Relaxed structures from a DFT study of C at the Σ13 (431)[-111] symmetric tilt grain boundary in bcc Mo

They can include metastable forms and reference structures, such as a clean host or a free molecule. Learned potentials proposed many of the starting structures, and made any amorphous part.

A slab (CMo160), relaxed in r2SCAN with the first 24 atoms held:
161
Lattice="10.9146 0 0 -4.5478 9.2756 0 0 0 36.94" pbc="T T F"
Mo -0.585 2.224 16.757
Mo 2.144 2.224 16.757
Mo 4.873 2.224 16.757
Mo 7.601 2.224 16.757
Mo -4.319 8.871 17.565
Mo -1.59 8.871 17.565
Mo 1.139 8.871 17.565
Mo 3.868 8.871 17.565
Mo -0.819 6.332 17.856
Mo 1.911 6.332 17.856
Mo 4.639 6.332 17.856
Mo 7.368 6.332 17.856
Mo 1.452 1.682 19.084
Mo 4.18 1.682 19.084
Mo 6.909 1.682 19.084
Mo 9.638 1.682 19.084
Mo -2.052 4.222 19.363
Mo 0.677 4.222 19.363
Mo 3.405 4.222 19.363
Mo 6.134 4.222 19.363
Mo -2.862 6.845 20.187
Mo -0.134 6.845 20.187
Mo 2.595 6.845 20.187
Mo 5.324 6.845 20.187
Mo -3.422 7.448 6.495
Mo -0.693 7.448 6.495
Mo 2.035 7.448 6.495
Mo 4.764 7.448 6.495
Mo 0.18 5.028 7.018
Mo 2.908 5.028 7.018
Mo 5.637 5.028 7.018
Mo 8.366 5.028 7.018
Mo 1.141 2.526 7.618
Mo 3.87 2.526 7.618
Mo 6.598 2.526 7.618
Mo 9.327 2.526 7.618
Mo 2.033 0.051 8.11
Mo 4.762 0.051 8.11
Mo 7.491 0.051 8.11
Mo 10.219 0.051 8.11
Mo -1.567 6.813 8.769
Mo 1.161 6.813 8.769
Mo 3.89 6.813 8.77
Mo 6.619 6.813 8.769
Mo -0.68 4.311 9.372
Mo 2.049 4.311 9.372
Mo 4.777 4.311 9.372
Mo 7.506 4.311 9.372
Mo 0.263 1.812 9.998
Mo 2.992 1.811 9.998
Mo 5.721 1.812 9.998
Mo 8.449 1.812 9.998
Mo -3.395 8.609 10.602
Mo -0.666 8.609 10.602
Mo 2.062 8.609 10.602
Mo 4.791 8.609 10.602
Mo -2.492 6.097 11.256
Mo 0.236 6.097 11.257
Mo 2.965 6.097 11.256
Mo 5.694 6.097 11.257
Mo -1.598 3.587 11.849
Mo 1.131 3.587 11.849
Mo 3.86 3.587 11.849
Mo 6.588 3.587 11.849
Mo 2.063 1.083 12.498
Mo 4.792 1.083 12.498
Mo 7.52 1.083 12.498
Mo 10.249 1.083 12.498
Mo -1.614 7.886 13.09
Mo 1.115 7.886 13.09
Mo 3.844 7.886 13.09
Mo 6.572 7.886 13.09
Mo -0.674 5.379 13.701
Mo 2.054 5.379 13.701
Mo 4.783 5.379 13.701
Mo 7.512 5.379 13.701
Mo 0.237 2.873 14.312
Mo 2.965 2.873 14.312
Mo 5.694 2.873 14.312
Mo 8.422 2.873 14.312
Mo 1.164 0.369 15.008
Mo 3.892 0.369 15.008
Mo 6.621 0.368 15.008
Mo 9.35 0.369 15.008
Mo -2.529 7.183 15.522
Mo 0.199 7.182 15.522
Mo 2.928 7.183 15.521
Mo 5.657 7.182 15.521
Mo -1.609 4.631 16.149
Mo 1.12 4.632 16.149
Mo 3.849 4.631 16.149
Mo 6.577 4.632 16.149
Mo -3.889 9.254 20.79
Mo -1.162 9.257 20.794
Mo 1.567 9.255 20.794
Mo 4.295 9.256 20.794
Mo -0.263 2.531 21.413
Mo 2.464 2.532 21.418
Mo 5.195 2.532 21.416
Mo 7.922 2.533 21.415
Mo -1.112 4.991 21.931
Mo 1.614 4.99 21.934
Mo 4.341 4.992 21.931
Mo 7.071 4.992 21.93
Mo -2.042 7.497 22.629
Mo 0.685 7.496 22.63
Mo 3.413 7.496 22.627
Mo 6.143 7.497 22.627
Mo 1.591 0.731 23.243
Mo 4.318 0.728 23.24
Mo 7.047 0.727 23.238
Mo 9.778 0.729 23.234
Mo 8.843 3.233 23.847
Mo 0.656 3.236 23.858
Mo 3.387 3.233 23.851
Mo 6.108 3.233 23.85
Mo -0.217 5.705 24.442
Mo 2.512 5.704 24.446
Mo 5.241 5.706 24.439
Mo 7.97 5.705 24.435
Mo -3.874 8.213 25.088
Mo -1.147 8.211 25.093
Mo 1.578 8.21 25.09
Mo 4.31 8.211 25.089
Mo -0.223 1.443 25.692
Mo 2.502 1.448 25.687
Mo 5.225 1.446 25.688
Mo 7.96 1.446 25.68
Mo -1.129 3.959 26.338
Mo 1.606 3.952 26.334
Mo 4.318 3.962 26.345
Mo 7.058 3.955 26.33
Mo -2.014 6.437 26.937
Mo 0.721 6.424 26.947
Mo 3.445 6.445 26.927
Mo 6.181 6.439 26.927
Mo -2.955 8.936 27.577
Mo -0.231 8.937 27.566
Mo 2.491 8.933 27.558
Mo 5.22 8.919 27.564
Mo 8.87 2.145 28.16
Mo 0.66 2.154 28.165
Mo 3.412 2.157 28.186
Mo 6.15 2.156 28.166
Mo -0.247 4.649 28.823
Mo 5.258 4.686 28.798
Mo 7.942 4.678 28.813
Mo 2.495 4.684 28.954
Mo -1.145 7.133 29.308
Mo 1.571 7.172 29.32
Mo 4.328 7.158 29.289
Mo 7.061 7.16 29.325
Mo 5.204 0.33 29.929
Mo 10.645 0.345 29.919
Mo 2.454 0.374 29.937
Mo 7.887 0.383 29.917
Mo -1.25 2.777 30.48
Mo 7.061 2.812 30.452
Mo 4.329 2.859 30.45
Mo 1.349 2.7 30.597
C 2.779 4.034 30.868

A slab (CMo160), relaxed in r2SCAN with the first 24 atoms held:
161
Lattice="10.9146 0 0 -4.5478 9.2756 0 0 0 36.94" pbc="T T F"
Mo -0.585 2.224 16.757
Mo 2.144 2.224 16.757
Mo 4.873 2.224 16.757
Mo 7.601 2.224 16.757
Mo -4.319 8.871 17.565
Mo -1.59 8.871 17.565
Mo 1.139 8.871 17.565
Mo 3.868 8.871 17.565
Mo -0.819 6.332 17.856
Mo 1.911 6.332 17.856
Mo 4.639 6.332 17.856
Mo 7.368 6.332 17.856
Mo 1.452 1.682 19.084
Mo 4.18 1.682 19.084
Mo 6.909 1.682 19.084
Mo 9.638 1.682 19.084
Mo -2.052 4.222 19.363
Mo 0.677 4.222 19.363
Mo 3.405 4.222 19.363
Mo 6.134 4.222 19.363
Mo -2.862 6.845 20.187
Mo -0.134 6.845 20.187
Mo 2.595 6.845 20.187
Mo 5.324 6.845 20.187
Mo -3.422 7.448 6.495
Mo -0.693 7.448 6.495
Mo 2.035 7.448 6.495
Mo 4.764 7.448 6.495
Mo 0.18 5.029 7.017
Mo 2.909 5.029 7.017
Mo 5.637 5.029 7.017
Mo 8.366 5.029 7.017
Mo 1.141 2.527 7.618
Mo 3.87 2.527 7.618
Mo 6.599 2.527 7.618
Mo 9.327 2.527 7.618
Mo 2.034 0.052 8.11
Mo 4.762 0.052 8.11
Mo 7.491 0.052 8.11
Mo 10.219 0.052 8.11
Mo -1.567 6.813 8.769
Mo 1.161 6.813 8.769
Mo 3.89 6.813 8.769
Mo 6.619 6.813 8.769
Mo -0.68 4.311 9.372
Mo 2.049 4.311 9.372
Mo 4.777 4.311 9.372
Mo 7.506 4.311 9.372
Mo 0.263 1.812 9.998
Mo 2.992 1.812 9.998
Mo 5.721 1.812 9.998
Mo 8.449 1.812 9.998
Mo -3.395 8.609 10.602
Mo -0.666 8.609 10.602
Mo 2.063 8.609 10.602
Mo 4.791 8.609 10.602
Mo -2.492 6.097 11.256
Mo 0.236 6.097 11.256
Mo 2.965 6.097 11.256
Mo 5.694 6.097 11.256
Mo -1.598 3.587 11.849
Mo 1.131 3.587 11.849
Mo 3.86 3.587 11.849
Mo 6.588 3.587 11.849
Mo 2.063 1.083 12.498
Mo 4.792 1.083 12.498
Mo 7.52 1.083 12.498
Mo 10.249 1.083 12.498
Mo -1.614 7.886 13.09
Mo 1.115 7.886 13.09
Mo 3.844 7.886 13.09
Mo 6.572 7.886 13.09
Mo -0.674 5.379 13.701
Mo 2.054 5.38 13.7
Mo 4.783 5.379 13.701
Mo 7.512 5.38 13.701
Mo 0.237 2.874 14.312
Mo 2.966 2.874 14.312
Mo 5.694 2.874 14.311
Mo 8.422 2.874 14.312
Mo 1.164 0.369 15.008
Mo 3.892 0.369 15.007
Mo 6.621 0.369 15.008
Mo 9.35 0.369 15.007
Mo -2.529 7.182 15.521
Mo 0.2 7.182 15.522
Mo 2.928 7.183 15.521
Mo 5.657 7.183 15.521
Mo -1.609 4.631 16.148
Mo 1.12 4.632 16.149
Mo 3.848 4.631 16.149
Mo 6.577 4.632 16.149
Mo -3.889 9.255 20.791
Mo -1.164 9.257 20.797
Mo 1.567 9.256 20.791
Mo 4.298 9.256 20.796
Mo -0.263 2.534 21.417
Mo 2.464 2.533 21.415
Mo 5.193 2.531 21.416
Mo 7.924 2.535 21.411
Mo -1.116 4.991 21.932
Mo 1.613 4.991 21.933
Mo 4.343 4.992 21.931
Mo 7.072 4.99 21.931
Mo -2.045 7.498 22.63
Mo 0.683 7.497 22.631
Mo 3.412 7.494 22.627
Mo 6.143 7.498 22.63
Mo 1.586 0.732 23.249
Mo 4.315 0.726 23.239
Mo 7.052 0.727 23.234
Mo 9.774 0.729 23.233
Mo 3.381 3.234 23.849
Mo 6.116 3.232 23.842
Mo 0.657 3.233 23.855
Mo 8.847 3.232 23.857
Mo -0.22 5.707 24.442
Mo 2.51 5.707 24.439
Mo 5.239 5.709 24.437
Mo 7.966 5.71 24.441
Mo -3.884 8.219 25.093
Mo -1.156 8.211 25.095
Mo 1.578 8.207 25.089
Mo 4.316 8.219 25.087
Mo 2.488 1.445 25.694
Mo 5.24 1.439 25.667
Mo 7.961 1.435 25.68
Mo -0.217 1.451 25.716
Mo -1.137 3.944 26.326
Mo 1.592 3.953 26.342
Mo 4.339 3.959 26.315
Mo 7.052 3.959 26.329
Mo 0.717 6.434 26.938
Mo 3.448 6.435 26.936
Mo 6.17 6.443 26.939
Mo -2.037 6.45 26.939
Mo -0.238 8.909 27.57
Mo 2.488 8.923 27.556
Mo 5.227 8.943 27.586
Mo -2.962 8.953 27.59
Mo 3.471 2.143 28.099
Mo 6.17 2.135 28.154
Mo 8.858 2.159 28.159
Mo 0.698 2.203 28.301
Mo -0.32 4.717 28.784
Mo 2.532 4.656 28.824
Mo 5.239 4.661 28.828
Mo 7.902 4.667 28.835
Mo 4.31 7.134 29.315
Mo 7.04 7.134 29.333
Mo 1.575 7.106 29.358
Mo -1.182 7.17 29.354
Mo 5.184 0.335 29.918
Mo 7.863 0.316 29.931
Mo 10.568 0.342 29.943
Mo 2.427 0.42 29.917
C 2.257 2.571 29.9
Mo 4.331 2.779 30.39
Mo -1.33 2.736 30.467
Mo 6.999 2.739 30.489
Mo 0.981 3.9 30.704

A slab (CMo160), relaxed in r2SCAN with the first 24 atoms held:
161
Lattice="10.9146 0 0 -4.5478 9.2756 0 0 0 36.94" pbc="T T F"
Mo -0.585 2.224 16.757
Mo 2.144 2.224 16.757
Mo 4.873 2.224 16.757
Mo 7.601 2.224 16.757
Mo -4.319 8.871 17.565
Mo -1.59 8.871 17.565
Mo 1.139 8.871 17.565
Mo 3.868 8.871 17.565
Mo -0.819 6.332 17.856
Mo 1.911 6.332 17.856
Mo 4.639 6.332 17.856
Mo 7.368 6.332 17.856
Mo 1.452 1.682 19.084
Mo 4.18 1.682 19.084
Mo 6.909 1.682 19.084
Mo 9.638 1.682 19.084
Mo -2.052 4.222 19.363
Mo 0.677 4.222 19.363
Mo 3.405 4.222 19.363
Mo 6.134 4.222 19.363
Mo -2.862 6.845 20.187
Mo -0.134 6.845 20.187
Mo 2.595 6.845 20.187
Mo 5.324 6.845 20.187
C 1.972 3.572 6.191
Mo -3.403 7.442 6.502
Mo -0.684 7.449 6.473
Mo 2.019 7.49 6.496
Mo 4.769 7.47 6.519
Mo 0.205 5.003 6.924
Mo 5.673 5.02 7.015
Mo 8.398 5.03 7.009
Mo 2.952 5.054 6.981
Mo 3.854 2.518 7.529
Mo 1.118 2.499 7.608
Mo 6.561 2.535 7.608
Mo 9.317 2.536 7.63
Mo 2.045 0.029 8.131
Mo 4.748 0.064 8.104
Mo 7.477 0.061 8.109
Mo 10.231 0.056 8.132
Mo 1.176 6.811 8.749
Mo -1.539 6.795 8.76
Mo 6.633 6.801 8.769
Mo 3.918 6.853 8.794
Mo -0.664 4.302 9.358
Mo 2.058 4.321 9.403
Mo 4.775 4.317 9.357
Mo 7.511 4.312 9.376
Mo 2.983 1.817 9.982
Mo 5.704 1.823 9.985
Mo 8.444 1.819 9.994
Mo 0.24 1.787 10.055
Mo -3.388 8.601 10.608
Mo -0.661 8.608 10.602
Mo 2.054 8.619 10.601
Mo 4.782 8.595 10.598
Mo -2.487 6.093 11.254
Mo 0.239 6.095 11.253
Mo 2.967 6.1 11.256
Mo 5.699 6.094 11.264
Mo 3.861 3.585 11.846
Mo 6.585 3.588 11.846
Mo -1.602 3.592 11.854
Mo 1.132 3.585 11.854
Mo 2.072 1.079 12.507
Mo 4.788 1.083 12.496
Mo 7.52 1.082 12.494
Mo 10.253 1.091 12.496
Mo -1.611 7.884 13.09
Mo 1.116 7.884 13.088
Mo 3.844 7.887 13.09
Mo 6.572 7.886 13.089
Mo -0.673 5.379 13.698
Mo 2.054 5.378 13.699
Mo 4.781 5.378 13.699
Mo 7.512 5.378 13.703
Mo 0.236 2.871 14.31
Mo 2.965 2.873 14.31
Mo 5.694 2.872 14.31
Mo 8.422 2.875 14.311
Mo 1.164 0.367 15.007
Mo 3.895 0.367 15.009
Mo 6.62 0.369 15.006
Mo 9.347 0.366 15.013
Mo -2.528 7.181 15.521
Mo 0.2 7.181 15.521
Mo 2.927 7.181 15.522
Mo 5.657 7.181 15.522
Mo -1.609 4.63 16.149
Mo 3.849 4.631 16.149
Mo 6.576 4.632 16.149
Mo 1.12 4.631 16.15
Mo -3.889 9.255 20.793
Mo -1.16 9.256 20.792
Mo 1.568 9.254 20.793
Mo 4.296 9.256 20.793
Mo -0.262 2.532 21.415
Mo 2.467 2.532 21.416
Mo 5.196 2.532 21.416
Mo 7.924 2.532 21.416
Mo -1.115 4.991 21.931
Mo 1.614 4.991 21.931
Mo 4.342 4.991 21.931
Mo 7.071 4.992 21.931
Mo -2.043 7.497 22.63
Mo 0.686 7.497 22.63
Mo 3.414 7.497 22.63
Mo 6.143 7.497 22.629
Mo 1.593 0.727 23.238
Mo 4.321 0.728 23.238
Mo 7.05 0.727 23.238
Mo 9.778 0.727 23.238
Mo 0.654 3.233 23.849
Mo 3.383 3.233 23.849
Mo 6.112 3.233 23.849
Mo 8.84 3.233 23.848
Mo -0.217 5.705 24.441
Mo 2.512 5.705 24.441
Mo 5.241 5.705 24.441
Mo 7.969 5.706 24.441
Mo -3.878 8.21 25.09
Mo -1.149 8.21 25.09
Mo 1.58 8.21 25.09
Mo 4.308 8.21 25.09
Mo -0.225 1.444 25.683
Mo 2.504 1.444 25.683
Mo 5.233 1.444 25.683
Mo 7.961 1.444 25.683
Mo -1.127 3.956 26.337
Mo 1.602 3.956 26.337
Mo 4.33 3.956 26.337
Mo 7.059 3.956 26.337
Mo -2.017 6.434 26.941
Mo 0.712 6.434 26.941
Mo 3.441 6.434 26.941
Mo 6.169 6.434 26.941
Mo -2.96 8.934 27.567
Mo -0.231 8.934 27.567
Mo 2.497 8.934 27.567
Mo 5.226 8.934 27.567
Mo 0.7 2.16 28.17
Mo 3.429 2.16 28.17
Mo 6.158 2.16 28.17
Mo 8.886 2.16 28.17
Mo -0.247 4.674 28.83
Mo 2.482 4.674 28.83
Mo 5.211 4.674 28.83
Mo 7.939 4.674 28.83
Mo -1.139 7.149 29.321
Mo 1.59 7.149 29.321
Mo 4.319 7.149 29.321
Mo 7.047 7.149 29.321
Mo 2.447 0.375 29.922
Mo 5.176 0.375 29.922
Mo 7.904 0.375 29.921
Mo 10.633 0.375 29.922
Mo -1.154 2.795 30.445
Mo 1.575 2.795 30.445
Mo 4.303 2.795 30.445
Mo 7.032 2.795 30.445

A slab (CMo160), relaxed in r2SCAN with the first 24 atoms held:
161
Lattice="10.9146 0 0 -4.5478 9.2756 0 0 0 36.94" pbc="T T F"
Mo -0.585 2.224 16.757
Mo 2.144 2.224 16.757
Mo 4.873 2.224 16.757
Mo 7.601 2.224 16.757
Mo -4.319 8.871 17.565
Mo -1.59 8.871 17.565
Mo 1.139 8.871 17.565
Mo 3.868 8.871 17.565
Mo -0.819 6.332 17.856
Mo 1.911 6.332 17.856
Mo 4.639 6.332 17.856
Mo 7.368 6.332 17.856
Mo 1.452 1.682 19.084
Mo 4.18 1.682 19.084
Mo 6.909 1.682 19.084
Mo 9.638 1.682 19.084
Mo -2.052 4.222 19.363
Mo 0.677 4.222 19.363
Mo 3.405 4.222 19.363
Mo 6.134 4.222 19.363
Mo -2.862 6.845 20.187
Mo -0.134 6.845 20.187
Mo 2.595 6.845 20.187
Mo 5.324 6.845 20.187
Mo -3.522 7.41 6.473
Mo 2.031 7.427 6.497
Mo 4.763 7.423 6.486
Mo -0.744 7.724 6.468
C 3.447 0.493 6.661
Mo 0.183 5.005 7.002
Mo 2.912 4.99 7.003
Mo 5.605 4.985 7.023
Mo 8.397 5.063 7.013
Mo 3.835 2.38 7.487
Mo 6.621 2.548 7.64
Mo 9.318 2.527 7.608
Mo 1.063 2.584 7.599
Mo 7.522 0.04 8.116
Mo 1.984 0.052 8.109
Mo 10.205 0.051 8.111
Mo 4.905 0.036 8.186
Mo 1.155 6.782 8.75
Mo -1.574 6.848 8.752
Mo 3.883 6.798 8.767
Mo 6.599 6.802 8.768
Mo 2.066 4.29 9.345
Mo -0.686 4.318 9.365
Mo 4.776 4.318 9.382
Mo 7.518 4.32 9.368
Mo 0.249 1.821 9.999
Mo 2.992 1.805 9.979
Mo 5.722 1.836 9.999
Mo 8.449 1.813 10.009
Mo -3.413 8.6 10.623
Mo -0.675 8.606 10.608
Mo 2.069 8.599 10.619
Mo 4.79 8.607 10.603
Mo 0.234 6.092 11.247
Mo -2.496 6.102 11.251
Mo 2.959 6.096 11.253
Mo 5.688 6.086 11.252
Mo 1.132 3.584 11.845
Mo 3.855 3.585 11.848
Mo -1.599 3.591 11.851
Mo 6.593 3.588 11.854
Mo 2.057 1.085 12.496
Mo 4.788 1.084 12.495
Mo 7.517 1.083 12.5
Mo 10.244 1.087 12.501
Mo -1.611 7.885 13.092
Mo 1.114 7.884 13.092
Mo 3.849 7.882 13.093
Mo 6.572 7.89 13.092
Mo -0.676 5.38 13.695
Mo 2.051 5.38 13.699
Mo 4.78 5.378 13.699
Mo 7.507 5.382 13.7
Mo 0.235 2.876 14.311
Mo 2.963 2.872 14.309
Mo 5.691 2.873 14.313
Mo 8.422 2.875 14.316
Mo 1.162 0.368 15.005
Mo 3.891 0.37 15.006
Mo 6.62 0.368 15.005
Mo 9.348 0.369 15.01
Mo -2.528 7.183 15.522
Mo 0.199 7.182 15.522
Mo 2.927 7.181 15.521
Mo 5.655 7.182 15.524
Mo -1.61 4.632 16.148
Mo 1.118 4.631 16.146
Mo 3.846 4.632 16.148
Mo 6.576 4.632 16.148
Mo -3.89 9.255 20.792
Mo -1.161 9.255 20.792
Mo 1.568 9.256 20.792
Mo 4.297 9.255 20.792
Mo -0.262 2.532 21.416
Mo 2.466 2.532 21.416
Mo 5.195 2.532 21.416
Mo 7.924 2.532 21.416
Mo -1.115 4.991 21.931
Mo 1.613 4.991 21.931
Mo 4.342 4.991 21.931
Mo 7.071 4.991 21.93
Mo -2.043 7.497 22.63
Mo 0.685 7.496 22.63
Mo 3.414 7.497 22.63
Mo 6.143 7.497 22.629
Mo 1.592 0.727 23.238
Mo 4.321 0.728 23.238
Mo 7.05 0.727 23.238
Mo 9.778 0.727 23.238
Mo 0.654 3.233 23.848
Mo 3.383 3.233 23.849
Mo 6.112 3.233 23.848
Mo 8.84 3.233 23.848
Mo -0.217 5.706 24.441
Mo 2.512 5.706 24.441
Mo 5.24 5.706 24.441
Mo 7.969 5.706 24.441
Mo -3.878 8.21 25.09
Mo -1.149 8.21 25.09
Mo 1.579 8.21 25.09
Mo 4.308 8.21 25.09
Mo -0.225 1.444 25.683
Mo 2.504 1.445 25.683
Mo 5.233 1.445 25.683
Mo 7.961 1.445 25.683
Mo -1.127 3.956 26.337
Mo 1.601 3.956 26.337
Mo 4.33 3.956 26.337
Mo 7.059 3.956 26.337
Mo -2.017 6.435 26.941
Mo 0.712 6.435 26.941
Mo 3.441 6.435 26.941
Mo 6.169 6.435 26.941
Mo -2.96 8.934 27.567
Mo -0.232 8.934 27.567
Mo 2.497 8.934 27.567
Mo 5.226 8.934 27.567
Mo 0.701 2.161 28.17
Mo 3.429 2.161 28.17
Mo 6.158 2.161 28.17
Mo 8.886 2.161 28.17
Mo -0.247 4.675 28.829
Mo 2.482 4.675 28.829
Mo 5.211 4.675 28.829
Mo 7.939 4.675 28.829
Mo -1.139 7.149 29.321
Mo 1.59 7.149 29.321
Mo 4.319 7.149 29.321
Mo 7.047 7.149 29.321
Mo 2.447 0.376 29.922
Mo 5.176 0.376 29.922
Mo 7.904 0.376 29.922
Mo 10.633 0.376 29.922
Mo -1.154 2.796 30.444
Mo 1.575 2.795 30.444
Mo 4.303 2.796 30.444
Mo 7.032 2.796 30.444

A slab (CMo160), relaxed in r2SCAN with the first 24 atoms held:
161
Lattice="10.9146 0 0 -4.5478 9.2756 0 0 0 36.94" pbc="T T F"
Mo -0.585 2.224 16.757
Mo 2.144 2.224 16.757
Mo 4.873 2.224 16.757
Mo 7.601 2.224 16.757
Mo -4.319 8.871 17.565
Mo -1.59 8.871 17.565
Mo 1.139 8.871 17.565
Mo 3.868 8.871 17.565
Mo -0.819 6.332 17.856
Mo 1.911 6.332 17.856
Mo 4.639 6.332 17.856
Mo 7.368 6.332 17.856
Mo 1.452 1.682 19.084
Mo 4.18 1.682 19.084
Mo 6.909 1.682 19.084
Mo 9.638 1.682 19.084
Mo -2.052 4.222 19.363
Mo 0.677 4.222 19.363
Mo 3.405 4.222 19.363
Mo 6.134 4.222 19.363
Mo -2.862 6.845 20.187
Mo -0.134 6.845 20.187
Mo 2.595 6.845 20.187
Mo 5.324 6.845 20.187
Mo -3.384 7.468 6.495
Mo -0.671 7.476 6.471
Mo 2.009 7.609 6.465
Mo 4.841 7.594 6.473
C 2.054 3.713 6.875
Mo 3.152 5.347 6.899
Mo 0.265 5.014 7.009
Mo 5.78 5.042 7.008
Mo 8.418 5.043 6.993
Mo 0.937 2.268 7.63
Mo 6.568 2.535 7.593
Mo 9.236 2.531 7.619
Mo 3.816 2.582 7.602
Mo 4.752 0.069 8.111
Mo 7.462 0.082 8.129
Mo 10.189 0.013 8.15
Mo -2.481 9.257 8.16
Mo 1.183 6.828 8.742
Mo -1.53 6.796 8.764
Mo 6.64 6.799 8.774
Mo 3.918 6.873 8.786
Mo 2.059 4.316 9.319
Mo 4.776 4.328 9.341
Mo -0.666 4.294 9.351
Mo 7.511 4.315 9.386
Mo 0.239 1.795 10.046
Mo 2.973 1.815 9.981
Mo 5.697 1.827 9.994
Mo 8.429 1.824 10.007
Mo -3.391 8.595 10.628
Mo -0.655 8.603 10.609
Mo 2.051 8.615 10.611
Mo 4.783 8.608 10.631
Mo 0.246 6.086 11.237
Mo 2.96 6.091 11.237
Mo -2.48 6.089 11.255
Mo 5.692 6.094 11.26
Mo 1.134 3.592 11.837
Mo 3.851 3.59 11.826
Mo 6.581 3.591 11.845
Mo -1.597 3.591 11.853
Mo 2.066 1.081 12.502
Mo 4.783 1.088 12.494
Mo 7.51 1.085 12.505
Mo 10.241 1.081 12.514
Mo -1.608 7.881 13.091
Mo 1.116 7.882 13.088
Mo 3.839 7.886 13.097
Mo 6.575 7.88 13.099
Mo -0.672 5.377 13.697
Mo 2.053 5.376 13.693
Mo 4.777 5.379 13.695
Mo 7.509 5.378 13.702
Mo 0.236 2.873 14.316
Mo 2.963 2.875 14.308
Mo 5.688 2.874 14.309
Mo 8.418 2.876 14.315
Mo 1.165 0.368 15.01
Mo 3.892 0.367 15.008
Mo 6.616 0.369 15.008
Mo 9.346 0.366 15.009
Mo -2.529 7.18 15.523
Mo 0.199 7.181 15.522
Mo 2.926 7.18 15.521
Mo 5.655 7.179 15.524
Mo -1.61 4.632 16.149
Mo 1.119 4.632 16.147
Mo 3.846 4.63 16.147
Mo 6.574 4.632 16.146
Mo -3.889 9.255 20.793
Mo -1.161 9.256 20.792
Mo 1.569 9.255 20.793
Mo 4.297 9.256 20.792
Mo -0.262 2.532 21.416
Mo 2.466 2.532 21.416
Mo 5.195 2.532 21.415
Mo 7.924 2.532 21.416
Mo -1.115 4.991 21.93
Mo 1.614 4.991 21.931
Mo 4.342 4.991 21.931
Mo 7.071 4.991 21.93
Mo -2.043 7.496 22.63
Mo 0.686 7.497 22.629
Mo 3.414 7.497 22.63
Mo 6.143 7.497 22.629
Mo 1.593 0.727 23.238
Mo 4.321 0.727 23.238
Mo 7.05 0.727 23.238
Mo 9.778 0.728 23.238
Mo 0.654 3.233 23.849
Mo 3.383 3.233 23.849
Mo 6.112 3.233 23.849
Mo 8.84 3.233 23.849
Mo -0.216 5.706 24.441
Mo 2.512 5.706 24.441
Mo 5.241 5.706 24.441
Mo 7.97 5.706 24.441
Mo -3.878 8.21 25.09
Mo -1.149 8.211 25.09
Mo 1.58 8.211 25.09
Mo 4.308 8.21 25.09
Mo -0.225 1.445 25.683
Mo 2.504 1.445 25.683
Mo 5.233 1.445 25.683
Mo 7.962 1.445 25.683
Mo -1.127 3.957 26.337
Mo 1.602 3.957 26.337
Mo 4.33 3.957 26.337
Mo 7.059 3.957 26.337
Mo -2.016 6.435 26.941
Mo 0.712 6.435 26.941
Mo 3.441 6.435 26.941
Mo 6.17 6.435 26.941
Mo -2.96 8.934 27.567
Mo -0.231 8.934 27.567
Mo 2.498 8.934 27.567
Mo 5.226 8.934 27.567
Mo 0.701 2.161 28.17
Mo 3.43 2.161 28.17
Mo 6.158 2.161 28.17
Mo 8.887 2.161 28.17
Mo -0.246 4.675 28.83
Mo 2.482 4.675 28.83
Mo 5.211 4.675 28.83
Mo 7.94 4.675 28.83
Mo -1.139 7.15 29.321
Mo 1.59 7.15 29.321
Mo 4.319 7.15 29.321
Mo 7.047 7.15 29.321
Mo 2.447 0.376 29.922
Mo 5.176 0.376 29.922
Mo 7.905 0.376 29.922
Mo 10.633 0.376 29.922
Mo -1.154 2.796 30.445
Mo 1.575 2.796 30.445
Mo 4.304 2.796 30.445
Mo 7.032 2.796 30.445
